Relaxed surfaces of Ni2Al3 (P-3m1)

Miller indices refer to the conventional cell with roughly a = 4.0 Å, c = 4.9 Å. A slab's termination, or an adsorbate's site, needn't be the most stable one. Unless it was free, the lattice is the bulk crystal's, which may come from another functional.

A (0001) slab (6 Al and 4 Ni atoms), relaxed in RPBE:
10
Lattice="4.075 0 0 -2.0375 3.529 0 0 0 22.4046" pbc="T T F"
Al 0 2.353 7.076
Ni 2.037 1.176 7.974
Al 0 0 8.668
Ni 0 2.353 9.504
Al 2.037 1.176 10.442
Al 0 2.353 11.963
Ni 2.037 1.176 12.9
Al 0 0 13.737
Ni 0 2.353 14.431
Al 2.037 1.176 15.328

A (0001) slab with H added as an adsorbate (18 Al, 1 H and 12 Ni atoms), relaxed in RPBE with the first 18 atoms held:
31
Lattice="0 7.0581 0 -6.1125 3.529 0 0 0 22.4046" pbc="T T F"
Al -4.075 2.353 5.826
Al 0 2.353 5.826
Al -2.037 5.882 5.826
Ni -2.037 1.176 6.724
Ni -4.075 4.705 6.724
Ni 0 4.705 6.724
Al 0 0 7.418
Al -2.037 3.529 7.418
Al -4.075 7.058 7.418
Ni -4.075 2.353 8.254
Ni 0 2.353 8.254
Ni -2.037 5.882 8.254
Al -2.037 1.176 9.192
Al -4.075 4.705 9.192
Al 0 4.705 9.192
Al -4.075 2.353 10.713
Al 0 2.353 10.713
Al -2.037 5.882 10.713
Ni -2.026 1.196 11.662
Ni -4.082 4.709 11.66
Ni -0.011 4.686 11.662
Al -0.009 0.007 12.393
Al -4.085 7.062 12.393
Al -2.041 3.531 12.463
Ni -4.093 2.365 13.193
Ni -2.057 5.891 13.193
Ni -0.009 2.358 13.275
Al -4.038 4.684 14.073
Al -0.012 4.812 14.061
Al -2.136 8.191 14.061
H -5.573 5.57 14.734

A (0001) slab with H added as an adsorbate (18 Al, 1 H and 12 Ni atoms), relaxed in RPBE with the first 18 atoms held:
31
Lattice="0 7.0581 0 -6.1125 3.529 0 0 0 22.4046" pbc="T T F"
Al -4.075 2.353 5.826
Al 0 2.353 5.826
Al -2.037 5.882 5.826
Ni -2.037 1.176 6.724
Ni -4.075 4.705 6.724
Ni 0 4.705 6.724
Al 0 0 7.418
Al -2.037 3.529 7.418
Al -4.075 7.058 7.418
Ni -4.075 2.353 8.254
Ni 0 2.353 8.254
Ni -2.037 5.882 8.254
Al -2.037 1.176 9.192
Al -4.075 4.705 9.192
Al 0 4.705 9.192
Al -4.075 2.353 10.713
Al 0 2.353 10.713
Al -2.037 5.882 10.713
Ni -2.038 1.176 11.631
Ni 0 4.705 11.631
Ni -4.075 4.705 11.75
Al -6.099 3.537 12.521
Al -2.051 3.537 12.521
Al -4.075 7.043 12.521
Ni -0.022 2.365 13.137
Ni -2.016 5.894 13.137
Ni -4.075 9.386 13.137
Al -2.038 1.176 14.073
Al 0 4.705 14.073
Al -4.074 4.706 14.285
H -4.075 4.706 15.885
